Relaxed structures from a DFT study of the bcc Mo(110) / 7.1 C atoms per nm² / bcc Mo(110) junction

They can include metastable forms and reference structures, such as a clean host or a free molecule. Learned potentials proposed many of the starting structures, and made any amorphous part.

The stack (C4Mo80), relaxed in r2SCAN under constraints:
84
Lattice="7.7178 0 0 2.5726 7.2764 0 0 0 34" pbc="T T F"
Mo 3.859 0 6.5
Mo 1.286 0.91 6.5
Mo 6.431 1.819 6.5
Mo 3.859 2.729 6.5
Mo 1.286 3.638 6.5
Mo 6.431 4.548 6.5
Mo 3.859 5.457 6.5
Mo 9.004 6.367 6.5
Mo 0 0 8.728
Mo 5.145 0.91 8.728
Mo 2.573 1.819 8.728
Mo 7.718 2.729 8.728
Mo 5.145 3.638 8.728
Mo 2.573 4.548 8.728
Mo 7.718 5.457 8.728
Mo 5.145 6.367 8.728
Mo 1.285 0.907 10.957
Mo 6.422 1.824 10.955
Mo 3.861 2.726 10.954
Mo 9.003 3.64 10.957
Mo 6.423 4.55 10.953
Mo 3.864 5.45 10.96
Mo 8.998 6.369 10.951
Mo 6.431 7.272 10.96
Mo 5.13 0.926 13.212
Mo 2.597 1.822 13.156
Mo 7.699 2.754 13.179
Mo 5.133 3.663 13.235
Mo 2.587 4.548 13.174
Mo 7.703 5.462 13.186
Mo 5.16 6.361 13.191
Mo 10.285 7.272 13.154
Mo 1.364 0.818 15.286
Mo 6.492 1.758 15.432
Mo 1.284 3.507 15.364
Mo 8.984 6.239 15.361
Mo 3.868 0.17 15.53
Mo 3.854 2.881 15.521
Mo 6.344 4.684 15.547
Mo 3.787 5.558 15.515
C 5.661 0.31 16.733
C 8.211 1.998 16.714
C 5.591 3.113 16.726
C 8.14 4.801 16.707
Mo 7.458 0.427 17.893
Mo 2.23 2.23 17.918
Mo 2.216 4.941 17.91
Mo 4.87 6.83 17.924
Mo 7.31 3.353 18.008
Mo 4.8 1.604 18.076
Mo 7.39 6.148 18.079
Mo 4.72 4.293 18.154
Mo 0.951 1.448 20.205
Mo 8.672 4.185 20.227
Mo 3.497 6.027 20.248
Mo 3.497 0.563 20.266
Mo 6.103 2.357 20.26
Mo 3.488 3.289 20.283
Mo 6.09 5.115 20.285
Mo 8.671 6.925 20.253
Mo 7.38 0.56 22.486
Mo 4.8 1.47 22.482
Mo 2.224 2.384 22.485
Mo 7.381 3.286 22.484
Mo 4.799 4.203 22.482
Mo 2.226 5.114 22.479
Mo 7.377 6.018 22.488
Mo 4.793 6.936 22.479
Mo 3.513 0.561 24.711
Mo 0.94 1.471 24.711
Mo 6.086 2.38 24.711
Mo 3.513 3.29 24.711
Mo 8.658 4.199 24.711
Mo 6.086 5.109 24.711
Mo 3.513 6.018 24.711
Mo 8.658 6.928 24.711
Mo 7.372 0.561 26.939
Mo 4.799 1.471 26.939
Mo 2.227 2.38 26.939
Mo 7.372 3.29 26.939
Mo 4.799 4.199 26.939
Mo 2.227 5.109 26.939
Mo 7.372 6.018 26.939
Mo 4.799 6.928 26.939

The stack (C4Mo80), relaxed in r2SCAN under constraints:
84
Lattice="7.7178 0 0 2.5726 7.2764 0 0 0 34" pbc="T T F"
Mo 3.859 0 6.5
Mo 1.286 0.91 6.5
Mo 6.431 1.819 6.5
Mo 3.859 2.729 6.5
Mo 1.286 3.638 6.5
Mo 6.431 4.548 6.5
Mo 3.859 5.457 6.5
Mo 9.004 6.367 6.5
Mo 0 0 8.728
Mo 5.145 0.91 8.728
Mo 2.573 1.819 8.728
Mo 7.718 2.729 8.728
Mo 5.145 3.638 8.728
Mo 2.573 4.548 8.728
Mo 7.718 5.457 8.728
Mo 5.145 6.367 8.728
Mo 1.286 0.909 10.96
Mo 6.437 1.822 10.953
Mo 3.853 2.73 10.958
Mo 8.999 3.634 10.953
Mo 6.437 4.538 10.952
Mo 3.861 5.455 10.961
Mo 9.003 6.372 10.957
Mo 6.433 7.274 10.96
Mo 7.716 0.01 13.175
Mo 5.151 0.93 13.166
Mo 2.564 1.823 13.174
Mo 7.736 2.701 13.236
Mo 5.171 3.622 13.187
Mo 2.549 4.552 13.166
Mo 7.724 5.428 13.185
Mo 5.162 6.341 13.19
Mo 3.833 0.1 15.364
Mo 3.9 2.827 15.364
Mo 3.771 5.515 15.362
Mo 8.898 6.359 15.366
Mo 1.33 0.848 15.476
Mo 6.502 1.689 15.536
Mo 1.381 3.528 15.534
Mo 6.478 4.48 15.515
C 4.7 1.537 16.72
C 4.769 4.315 16.718
C 2.128 5.175 16.72
C 7.204 6.036 16.721
Mo 2.898 1.385 17.903
Mo 5.494 5.87 17.924
Mo 2.874 6.822 17.905
Mo 8.07 2.226 17.963
Mo 5.5 0.247 18.075
Mo 5.568 2.974 18.075
Mo 3.075 3.992 18.073
Mo 8.202 4.835 18.077
Mo 1.664 0.373 20.203
Mo 6.811 4.009 20.249
Mo 6.836 1.251 20.265
Mo 4.25 2.145 20.273
Mo 1.685 3.065 20.264
Mo 4.249 4.923 20.253
Mo 9.424 5.799 20.273
Mo 6.802 6.729 20.252
Mo 5.547 0.345 22.48
Mo 2.964 1.253 22.485
Mo 8.114 2.167 22.478
Mo 5.54 3.078 22.478
Mo 2.97 3.979 22.482
Mo 8.113 4.897 22.477
Mo 5.536 5.814 22.486
Mo 2.975 6.717 22.486
Mo 1.683 0.348 24.71
Mo 6.828 1.258 24.71
Mo 4.255 2.167 24.71
Mo 1.683 3.077 24.71
Mo 6.828 3.986 24.71
Mo 4.255 4.896 24.71
Mo 9.401 5.805 24.71
Mo 6.828 6.715 24.71
Mo 5.542 0.348 26.938
Mo 2.969 1.258 26.938
Mo 8.114 2.167 26.938
Mo 5.542 3.077 26.938
Mo 2.969 3.986 26.938
Mo 8.114 4.896 26.938
Mo 5.542 5.805 26.938
Mo 2.969 6.715 26.938

The stack (C4Mo80), relaxed in r2SCAN under constraints:
84
Lattice="7.7178 0 0 2.5726 7.2764 0 0 0 34" pbc="T T F"
Mo 3.859 0 6.5
Mo 1.286 0.91 6.5
Mo 6.431 1.819 6.5
Mo 3.859 2.729 6.5
Mo 1.286 3.638 6.5
Mo 6.431 4.548 6.5
Mo 3.859 5.457 6.5
Mo 9.004 6.367 6.5
Mo 0 0 8.728
Mo 5.145 0.91 8.728
Mo 2.573 1.819 8.728
Mo 7.718 2.729 8.728
Mo 5.145 3.638 8.728
Mo 2.573 4.548 8.728
Mo 7.718 5.457 8.728
Mo 5.145 6.367 8.728
Mo 1.273 0.919 10.95
Mo 6.44 1.818 10.952
Mo 3.858 2.732 10.957
Mo 8.997 3.638 10.957
Mo 6.432 4.548 10.957
Mo 3.851 5.459 10.959
Mo 9.005 6.361 10.959
Mo 6.431 7.275 10.957
Mo 7.704 0.026 13.22
Mo 5.177 0.903 13.152
Mo 2.55 1.831 13.168
Mo 7.713 2.755 13.237
Mo 5.163 3.636 13.156
Mo 2.553 4.55 13.203
Mo 7.744 5.445 13.181
Mo 5.114 6.381 13.17
Mo 3.851 2.592 15.324
Mo 6.488 7.161 15.261
Mo 3.889 5.33 15.381
Mo 1.236 0.982 15.536
Mo 6.4 1.952 15.491
Mo 6.403 4.601 15.47
Mo 9.031 6.483 15.503
Mo 8.978 3.788 15.57
C 3.007 1.072 16.66
C 3.087 3.877 16.725
C 3.085 6.674 16.714
Mo 4.94 1.034 17.585
Mo 7.499 3.143 17.903
Mo 4.91 3.951 17.891
Mo 7.474 5.76 17.863
Mo 4.874 6.782 17.876
Mo 7.433 0.605 18.144
Mo 2.36 2.408 18.087
Mo 2.28 5.187 18.065
C 4.283 2.266 19.037
Mo 3.59 0.55 20.175
Mo 6.062 2.361 20.203
Mo 6.119 5.082 20.189
Mo 0.988 1.454 20.276
Mo 8.635 4.182 20.266
Mo 3.581 6.035 20.27
Mo 8.673 6.898 20.259
Mo 3.438 3.453 20.439
Mo 7.381 0.575 22.481
Mo 4.812 1.486 22.488
Mo 2.233 2.385 22.52
Mo 7.381 3.302 22.487
Mo 4.84 4.221 22.519
Mo 2.213 5.155 22.533
Mo 7.383 6.034 22.48
Mo 4.83 6.935 22.492
Mo 3.527 0.578 24.727
Mo 0.954 1.488 24.727
Mo 6.099 2.398 24.727
Mo 3.527 3.307 24.727
Mo 8.672 4.217 24.727
Mo 6.099 5.126 24.727
Mo 3.527 6.036 24.727
Mo 8.672 6.945 24.727
Mo 7.385 0.578 26.955
Mo 4.813 1.488 26.955
Mo 2.24 2.398 26.955
Mo 7.385 3.307 26.955
Mo 4.813 4.217 26.955
Mo 2.24 5.126 26.955
Mo 7.385 6.036 26.955
Mo 4.813 6.945 26.955

The stack (C4Mo80), relaxed in r2SCAN under constraints:
84
Lattice="7.7178 0 0 2.5726 7.2764 0 0 0 34" pbc="T T F"
Mo 3.859 0 6.5
Mo 1.286 0.91 6.5
Mo 6.431 1.819 6.5
Mo 3.859 2.729 6.5
Mo 1.286 3.638 6.5
Mo 6.431 4.548 6.5
Mo 3.859 5.457 6.5
Mo 9.004 6.367 6.5
Mo 0 0 8.728
Mo 5.145 0.91 8.728
Mo 2.573 1.819 8.728
Mo 7.718 2.729 8.728
Mo 5.145 3.638 8.728
Mo 2.573 4.548 8.728
Mo 7.718 5.457 8.728
Mo 5.145 6.367 8.728
Mo 3.861 0.013 10.935
Mo 6.44 4.525 10.919
Mo 3.846 5.455 10.943
Mo 1.281 0.916 10.966
Mo 6.424 1.824 10.978
Mo 3.848 2.731 10.97
Mo 1.285 3.635 10.975
Mo 9.003 6.378 10.956
Mo 5.251 6.235 13.061
Mo 0.024 0.051 13.24
Mo 5.098 0.926 13.202
Mo 2.542 1.81 13.244
Mo 7.658 2.792 13.222
Mo 5.091 3.643 13.235
Mo 2.586 4.578 13.186
Mo 7.732 5.484 13.163
C 1.833 0.153 14.415
Mo 1.313 3.695 15.323
Mo 6.288 1.783 15.405
Mo 8.896 6.326 15.408
Mo 3.772 5.734 15.546
Mo 3.677 0.246 15.587
Mo 3.78 2.999 15.619
Mo 6.332 4.689 15.555
Mo 1.036 1.279 15.845
C 8.095 4.817 16.743
C 5.527 0.339 16.76
C 5.603 3.155 16.767
Mo 7.346 0.45 17.949
Mo 2.189 4.996 17.915
Mo 2.243 2.324 17.996
Mo 7.36 3.28 17.962
Mo 4.788 6.929 18.021
Mo 4.776 1.663 18.101
Mo 4.709 4.37 18.143
Mo 7.298 6.165 18.075
Mo 0.912 1.485 20.232
Mo 8.637 4.215 20.24
Mo 3.469 0.596 20.301
Mo 6.074 2.403 20.284
Mo 3.457 3.329 20.297
Mo 6.071 5.124 20.285
Mo 3.458 6.058 20.28
Mo 8.636 6.955 20.258
Mo 7.345 0.592 22.504
Mo 4.768 1.5 22.503
Mo 2.189 2.415 22.503
Mo 7.352 3.314 22.504
Mo 4.765 4.233 22.498
Mo 2.193 5.146 22.499
Mo 7.346 6.048 22.499
Mo 4.766 6.961 22.499
Mo 3.48 0.593 24.729
Mo 0.907 1.502 24.729
Mo 6.053 2.412 24.729
Mo 3.48 3.321 24.729
Mo 8.625 4.231 24.729
Mo 6.053 5.14 24.729
Mo 3.48 6.05 24.729
Mo 8.625 6.959 24.729
Mo 7.339 0.593 26.957
Mo 4.766 1.502 26.957
Mo 2.194 2.412 26.957
Mo 7.339 3.321 26.957
Mo 4.766 4.231 26.957
Mo 2.194 5.14 26.957
Mo 7.339 6.05 26.957
Mo 4.766 6.959 26.957

The stack (C4Mo80), relaxed in r2SCAN under constraints:
84
Lattice="7.7178 0 0 2.5726 7.2764 0 0 0 34" pbc="T T F"
Mo 3.859 0 6.5
Mo 1.286 0.91 6.5
Mo 6.431 1.819 6.5
Mo 3.859 2.729 6.5
Mo 1.286 3.638 6.5
Mo 6.431 4.548 6.5
Mo 3.859 5.457 6.5
Mo 9.004 6.367 6.5
Mo 0 0 8.728
Mo 5.145 0.91 8.728
Mo 2.573 1.819 8.728
Mo 7.718 2.729 8.728
Mo 5.145 3.638 8.728
Mo 2.573 4.548 8.728
Mo 7.718 5.457 8.728
Mo 5.145 6.367 8.728
Mo 3.856 0.003 10.963
Mo 1.288 0.907 10.951
Mo 6.428 1.822 10.963
Mo 3.861 2.726 10.951
Mo 9.001 3.641 10.963
Mo 6.433 4.545 10.951
Mo 3.856 5.46 10.963
Mo 9.006 6.364 10.951
Mo 7.712 0.01 13.198
Mo 5.147 0.904 13.173
Mo 2.567 1.829 13.198
Mo 7.72 2.723 13.173
Mo 5.139 3.649 13.198
Mo 2.575 4.542 13.173
Mo 7.712 5.468 13.198
Mo 5.147 6.362 13.173
Mo 1.309 0.883 15.33
Mo 3.882 2.702 15.33
Mo 6.454 4.521 15.33
Mo 9.027 6.34 15.33
Mo 3.819 0.039 15.535
Mo 6.392 1.858 15.535
Mo 8.964 3.677 15.535
Mo 3.819 5.496 15.535
C 5.59 0.273 16.748
C 8.163 2.092 16.748
C 3.018 3.911 16.748
C 5.59 5.73 16.748
Mo 7.362 0.507 17.962
Mo 2.216 2.327 17.962
Mo 4.789 4.146 17.962
Mo 7.362 5.965 17.962
Mo 4.727 1.482 18.166
Mo 7.299 3.301 18.166
Mo 2.154 5.12 18.166
Mo 4.727 6.94 18.166
Mo 3.469 0.536 20.298
Mo 0.888 1.461 20.323
Mo 6.042 2.355 20.298
Mo 3.461 3.28 20.323
Mo 8.614 4.174 20.298
Mo 6.034 5.099 20.323
Mo 3.469 5.993 20.298
Mo 8.606 6.918 20.323
Mo 7.325 0.543 22.532
Mo 4.747 1.458 22.545
Mo 2.18 2.363 22.532
Mo 7.32 3.277 22.545
Mo 4.752 4.182 22.532
Mo 2.175 5.096 22.545
Mo 7.325 6.001 22.532
Mo 4.747 6.915 22.545
Mo 3.463 0.546 24.767
Mo 0.89 1.456 24.767
Mo 6.036 2.365 24.767
Mo 3.463 3.275 24.767
Mo 8.608 4.184 24.767
Mo 6.036 5.094 24.767
Mo 3.463 6.004 24.767
Mo 8.608 6.913 24.767
Mo 7.322 0.546 26.995
Mo 4.749 1.456 26.995
Mo 2.177 2.365 26.995
Mo 7.322 3.275 26.995
Mo 4.749 4.184 26.995
Mo 2.177 5.094 26.995
Mo 7.322 6.004 26.995
Mo 4.749 6.913 26.995

The stack (C4Mo79), relaxed in r2SCAN under constraints:
83
Lattice="7.7178 0 0 2.5726 7.2764 0 0 0 34" pbc="T T F"
Mo 3.859 0 6.5
Mo 1.286 0.91 6.5
Mo 6.431 1.819 6.5
Mo 3.859 2.729 6.5
Mo 1.286 3.638 6.5
Mo 6.431 4.548 6.5
Mo 3.859 5.457 6.5
Mo 9.004 6.367 6.5
Mo 0 0 8.728
Mo 5.145 0.91 8.728
Mo 2.573 1.819 8.728
Mo 7.718 2.729 8.728
Mo 5.145 3.638 8.728
Mo 2.573 4.548 8.728
Mo 7.718 5.457 8.728
Mo 5.145 6.367 8.728
Mo 1.289 0.906 10.949
Mo 3.856 0.005 10.955
Mo 6.432 1.826 10.963
Mo 3.851 2.732 10.958
Mo 1.295 3.631 10.959
Mo 6.423 4.545 10.954
Mo 3.862 5.449 10.961
Mo 8.999 6.366 10.953
Mo 0.019 0.004 13.165
Mo 5.118 0.945 13.163
Mo 2.578 1.818 13.213
Mo 7.721 2.729 13.161
Mo 5.123 3.638 13.226
Mo 2.583 4.543 13.207
Mo 7.715 5.445 13.151
Mo 5.142 6.362 13.194
Mo 8.91 6.504 15.246
Mo 1.221 0.933 15.367
Mo 6.471 1.845 15.428
Mo 1.332 3.66 15.449
Mo 6.49 4.483 15.362
Mo 6.395 7.193 15.431
Mo 3.851 2.611 15.591
Mo 3.925 5.444 15.604
C 2.031 5.377 16.663
C 5.587 5.808 16.996
Mo 2.571 0.63 17.746
Mo 5.337 0.894 17.716
Mo 7.835 2.608 17.722
Mo 5.375 3.737 17.729
Mo 7.774 5.421 17.688
Mo 2.569 7.131 17.719
C 3.807 2.33 17.751
Mo 2.611 3.998 17.943
C 5.653 5.784 18.485
Mo 3.953 2.477 19.942
Mo 3.999 5.34 19.937
Mo 6.523 1.655 20.01
Mo 9.115 6.182 20.001
Mo 6.551 7.055 20.01
Mo 1.304 0.787 20.085
Mo 1.331 3.463 20.089
Mo 6.551 4.348 20.058
Mo 5.248 0.747 22.249
Mo 2.675 1.643 22.249
Mo 5.234 3.472 22.238
Mo 2.681 4.38 22.235
Mo 5.239 6.198 22.245
Mo 2.667 7.107 22.248
Mo 7.807 2.565 22.28
Mo 7.818 5.296 22.258
Mo 1.383 0.742 24.475
Mo 6.528 1.652 24.475
Mo 3.956 2.561 24.475
Mo 1.383 3.471 24.475
Mo 6.528 4.38 24.475
Mo 3.956 5.29 24.475
Mo 9.101 6.199 24.475
Mo 6.528 7.109 24.475
Mo 5.242 0.742 26.703
Mo 2.669 1.652 26.703
Mo 7.814 2.561 26.703
Mo 5.242 3.471 26.703
Mo 2.669 4.38 26.703
Mo 7.814 5.29 26.703
Mo 5.242 6.199 26.703
Mo 2.669 7.109 26.703

The stack (C4Mo80), relaxed in r2SCAN under constraints:
84
Lattice="7.7178 0 0 2.5726 7.2764 0 0 0 34" pbc="T T F"
Mo 3.859 0 6.5
Mo 1.286 0.91 6.5
Mo 6.431 1.819 6.5
Mo 3.859 2.729 6.5
Mo 1.286 3.638 6.5
Mo 6.431 4.548 6.5
Mo 3.859 5.457 6.5
Mo 9.004 6.367 6.5
Mo 0 0 8.728
Mo 5.145 0.91 8.728
Mo 2.573 1.819 8.728
Mo 7.718 2.729 8.728
Mo 5.145 3.638 8.728
Mo 2.573 4.548 8.728
Mo 7.718 5.457 8.728
Mo 5.145 6.367 8.728
Mo 3.871 0.013 10.926
Mo 6.442 4.521 10.921
Mo 1.28 0.905 10.955
Mo 6.417 1.828 10.989
Mo 3.855 2.725 10.974
Mo 9.001 3.633 10.962
Mo 3.849 5.45 10.955
Mo 9.008 6.377 10.954
Mo 5.277 6.259 13.03
Mo 5.121 0.927 13.232
Mo 2.534 1.793 13.206
Mo 7.657 2.762 13.189
Mo 2.556 4.555 13.169
Mo 7.751 5.493 13.151
Mo 7.728 0.059 13.262
Mo 5.087 3.644 13.313
C 1.832 0.128 14.423
Mo 8.931 3.639 15.295
Mo 9.038 6.397 15.437
Mo 3.867 5.628 15.461
Mo 3.687 0.176 15.593
Mo 6.153 2.019 15.62
Mo 3.447 2.694 15.6
C 5.011 3.851 15.56
Mo 6.635 4.919 15.555
Mo 0.92 1.159 15.863
C 5.55 0.358 16.751
C 8.31 4.835 16.802
Mo 4.889 4.102 17.838
Mo 7.467 3.223 17.948
Mo 2.312 4.935 17.91
Mo 7.333 0.423 17.988
Mo 2.228 2.223 18
Mo 4.786 6.809 17.983
Mo 7.326 6.09 18.061
Mo 4.708 1.524 18.158
Mo 0.946 1.389 20.226
Mo 6.107 2.321 20.232
Mo 8.673 4.13 20.216
Mo 6.092 5.019 20.213
Mo 3.53 5.92 20.198
Mo 8.676 6.854 20.245
Mo 3.494 0.492 20.289
Mo 3.505 3.238 20.251
Mo 7.385 0.485 22.458
Mo 4.805 1.401 22.466
Mo 2.226 2.316 22.465
Mo 7.385 3.216 22.458
Mo 4.808 4.128 22.457
Mo 2.236 5.04 22.463
Mo 7.383 5.943 22.462
Mo 4.802 6.852 22.462
Mo 3.519 0.487 24.689
Mo 0.947 1.397 24.689
Mo 6.092 2.306 24.689
Mo 3.519 3.216 24.689
Mo 8.665 4.126 24.689
Mo 6.092 5.035 24.689
Mo 3.519 5.945 24.689
Mo 8.665 6.854 24.689
Mo 7.378 0.487 26.917
Mo 4.806 1.397 26.917
Mo 2.233 2.306 26.917
Mo 7.378 3.216 26.917
Mo 4.806 4.126 26.917
Mo 2.233 5.035 26.917
Mo 7.378 5.945 26.917
Mo 4.806 6.854 26.917

The stack (C4Mo79), relaxed in r2SCAN under constraints:
83
Lattice="7.7178 0 0 2.5726 7.2764 0 0 0 34" pbc="T T F"
Mo 3.859 0 6.5
Mo 1.286 0.91 6.5
Mo 6.431 1.819 6.5
Mo 3.859 2.729 6.5
Mo 1.286 3.638 6.5
Mo 6.431 4.548 6.5
Mo 3.859 5.457 6.5
Mo 9.004 6.367 6.5
Mo 0 0 8.728
Mo 5.145 0.91 8.728
Mo 2.573 1.819 8.728
Mo 7.718 2.729 8.728
Mo 5.145 3.638 8.728
Mo 2.573 4.548 8.728
Mo 7.718 5.457 8.728
Mo 5.145 6.367 8.728
Mo 3.861 0.002 10.939
Mo 1.272 0.914 10.933
Mo 1.291 3.632 10.939
Mo 6.41 1.827 10.986
Mo 3.868 2.735 10.961
Mo 6.438 4.534 10.953
Mo 3.857 5.447 10.956
Mo 9.001 6.361 10.957
Mo 2.603 1.846 13.147
Mo 7.754 2.709 13.147
Mo 7.748 5.455 13.142
Mo 5.109 6.369 13.054
Mo 5.12 0.886 13.232
Mo 2.561 4.525 13.21
Mo 10.271 7.271 13.189
Mo 5.203 3.679 13.323
Mo 1.61 0.616 15.294
Mo 6.426 5.986 15.432
Mo 9.051 6.418 15.433
Mo 6.487 1.933 15.455
Mo 3.742 2.539 15.484
Mo 8.778 3.644 15.526
C 5.471 3.916 15.486
Mo 3.729 5.297 15.479
C 6.737 4.007 16.269
C 3.346 0.596 16.385
C 8.314 1.755 16.553
Mo 7.592 0.055 17.721
Mo 4.955 0.849 17.68
Mo 4.969 3.669 17.74
Mo 2.331 1.906 17.806
Mo 2.448 4.584 17.776
Mo 7.632 5.458 17.795
Mo 5.007 6.422 17.827
Mo 7.464 2.851 18.028
Mo 3.701 0.041 20.018
Mo 1.121 0.947 20.049
Mo 3.711 2.768 20.016
Mo 3.699 5.503 20.027
Mo 8.851 6.407 20.021
Mo 6.249 1.843 20.063
Mo 8.86 3.691 20.084
Mo 6.25 4.619 20.073
Mo 7.557 0.04 22.273
Mo 4.979 0.949 22.275
Mo 2.414 1.857 22.27
Mo 7.553 2.777 22.278
Mo 4.976 3.684 22.275
Mo 2.415 4.593 22.274
Mo 7.551 5.509 22.276
Mo 4.978 6.414 22.276
Mo 3.694 0.048 24.502
Mo 1.121 0.957 24.502
Mo 6.267 1.867 24.502
Mo 3.694 2.777 24.502
Mo 8.839 3.686 24.502
Mo 6.267 4.596 24.502
Mo 3.694 5.505 24.502
Mo 8.839 6.415 24.502
Mo 7.553 0.048 26.73
Mo 4.98 0.957 26.73
Mo 2.408 1.867 26.73
Mo 7.553 2.777 26.73
Mo 4.98 3.686 26.73
Mo 2.408 4.596 26.73
Mo 7.553 5.505 26.73
Mo 4.98 6.415 26.73

The stack (C4Mo79), relaxed in r2SCAN under constraints:
83
Lattice="7.7178 0 0 2.5726 7.2764 0 0 0 34" pbc="T T F"
Mo 3.859 0 6.5
Mo 1.286 0.91 6.5
Mo 6.431 1.819 6.5
Mo 3.859 2.729 6.5
Mo 1.286 3.638 6.5
Mo 6.431 4.548 6.5
Mo 3.859 5.457 6.5
Mo 9.004 6.367 6.5
Mo 0 0 8.728
Mo 5.145 0.91 8.728
Mo 2.573 1.819 8.728
Mo 7.718 2.729 8.728
Mo 5.145 3.638 8.728
Mo 2.573 4.548 8.728
Mo 7.718 5.457 8.728
Mo 5.145 6.367 8.728
Mo 1.288 0.911 10.942
Mo 6.433 1.821 10.95
Mo 6.43 4.546 10.95
Mo 3.857 5.456 10.942
Mo 3.865 0.007 10.953
Mo 3.853 2.744 10.962
Mo 1.292 3.623 10.962
Mo 8.998 6.36 10.953
Mo 0.04 0.011 13.137
Mo 5.105 6.356 13.137
Mo 5.126 0.927 13.159
Mo 2.564 1.809 13.203
Mo 7.736 2.739 13.18
Mo 5.127 3.628 13.18
Mo 2.581 4.558 13.202
Mo 7.736 5.44 13.16
Mo 6.444 6.616 15.346
Mo 8.992 7.029 15.347
Mo 3.726 2.561 15.477
Mo 6.431 3.184 15.54
Mo 1.419 3.807 15.477
Mo 1.279 1.026 15.562
Mo 3.866 5.342 15.562
C 3.228 0.805 16.538
C 6.986 1.349 16.502
C 5.877 5.02 16.502
C 9.634 5.563 16.538
Mo 5.124 1.016 17.679
Mo 7.739 5.353 17.678
Mo 7.747 2.682 17.946
Mo 5.116 3.686 17.946
Mo 5.151 6.489 17.912
Mo 2.567 7.156 17.912
Mo 2.492 1.919 18.089
Mo 2.653 4.449 18.089
Mo 6.427 1.807 20.138
Mo 6.436 4.561 20.138
Mo 8.979 6.374 20.114
Mo 6.456 7.271 20.114
Mo 1.264 0.908 20.199
Mo 3.884 2.703 20.225
Mo 8.979 3.666 20.224
Mo 3.881 5.46 20.199
Mo 7.711 0.001 22.399
Mo 5.152 0.899 22.401
Mo 2.576 1.814 22.399
Mo 7.71 2.736 22.402
Mo 5.153 3.632 22.402
Mo 2.57 4.554 22.399
Mo 7.711 5.47 22.4
Mo 5.152 6.367 22.399
Mo 3.859 0.001 24.627
Mo 1.287 0.91 24.627
Mo 6.432 1.82 24.627
Mo 3.859 2.729 24.627
Mo 1.287 3.639 24.627
Mo 6.432 4.548 24.627
Mo 3.859 5.458 24.627
Mo 9.004 6.367 24.627
Mo 0 0.001 26.855
Mo 5.146 0.91 26.855
Mo 2.573 1.82 26.855
Mo 7.718 2.729 26.855
Mo 5.146 3.639 26.855
Mo 2.573 4.548 26.855
Mo 7.718 5.458 26.855
Mo 5.146 6.367 26.855

The stack (C4Mo79), relaxed in r2SCAN under constraints:
83
Lattice="7.7178 0 0 2.5726 7.2764 0 0 0 34" pbc="T T F"
Mo 3.859 0 6.5
Mo 1.286 0.91 6.5
Mo 6.431 1.819 6.5
Mo 3.859 2.729 6.5
Mo 1.286 3.638 6.5
Mo 6.431 4.548 6.5
Mo 3.859 5.457 6.5
Mo 9.004 6.367 6.5
Mo 0 0 8.728
Mo 5.145 0.91 8.728
Mo 2.573 1.819 8.728
Mo 7.718 2.729 8.728
Mo 5.145 3.638 8.728
Mo 2.573 4.548 8.728
Mo 7.718 5.457 8.728
Mo 5.145 6.367 8.728
Mo 1.288 0.908 10.95
Mo 6.425 1.82 10.956
Mo 3.856 2.736 10.961
Mo 9 3.644 10.955
Mo 6.435 4.543 10.951
Mo 3.862 5.448 10.956
Mo 8.998 6.364 10.96
Mo 6.43 7.274 10.957
Mo 10.278 7.252 13.128
Mo 5.127 0.923 13.205
Mo 2.581 1.829 13.17
Mo 7.735 2.748 13.179
Mo 5.14 3.641 13.199
Mo 2.567 4.566 13.223
Mo 7.705 5.471 13.216
Mo 5.164 6.333 13.153
Mo 1.396 0.76 15.221
Mo 6.574 1.73 15.338
Mo 6.333 4.585 15.446
Mo 3.773 5.49 15.432
Mo 3.844 0.052 15.542
Mo 3.844 2.813 15.514
Mo 8.923 3.654 15.504
Mo 8.943 6.389 15.457
C 5.628 2.968 16.64
C 8.323 1.897 16.665
C 3.317 0.013 17.78
Mo 7.566 0.23 17.763
Mo 5.129 1.251 17.777
Mo 2.396 1.966 17.759
Mo 2.306 4.773 17.76
Mo 7.493 5.772 17.811
Mo 7.372 3.144 17.924
Mo 4.82 4.247 17.963
C 5.391 6.171 18.577
Mo 3.65 0.323 20.001
Mo 3.68 3.064 20.042
Mo 3.706 5.861 20.022
Mo 8.857 6.675 20.045
Mo 1.056 1.268 20.063
Mo 6.221 2.12 20.089
Mo 8.847 3.961 20.052
Mo 6.316 4.853 20.181
Mo 7.536 0.321 22.294
Mo 4.963 1.235 22.295
Mo 2.403 2.14 22.285
Mo 7.55 3.048 22.306
Mo 4.955 3.975 22.299
Mo 2.396 4.874 22.295
Mo 7.548 5.795 22.294
Mo 4.962 6.702 22.291
Mo 3.685 0.327 24.521
Mo 1.112 1.237 24.521
Mo 6.257 2.146 24.521
Mo 3.685 3.056 24.521
Mo 8.83 3.965 24.521
Mo 6.257 4.875 24.521
Mo 3.685 5.785 24.521
Mo 8.83 6.694 24.521
Mo 7.544 0.327 26.749
Mo 4.971 1.237 26.749
Mo 2.398 2.146 26.749
Mo 7.544 3.056 26.749
Mo 4.971 3.965 26.749
Mo 2.398 4.875 26.749
Mo 7.544 5.785 26.749
Mo 4.971 6.694 26.749
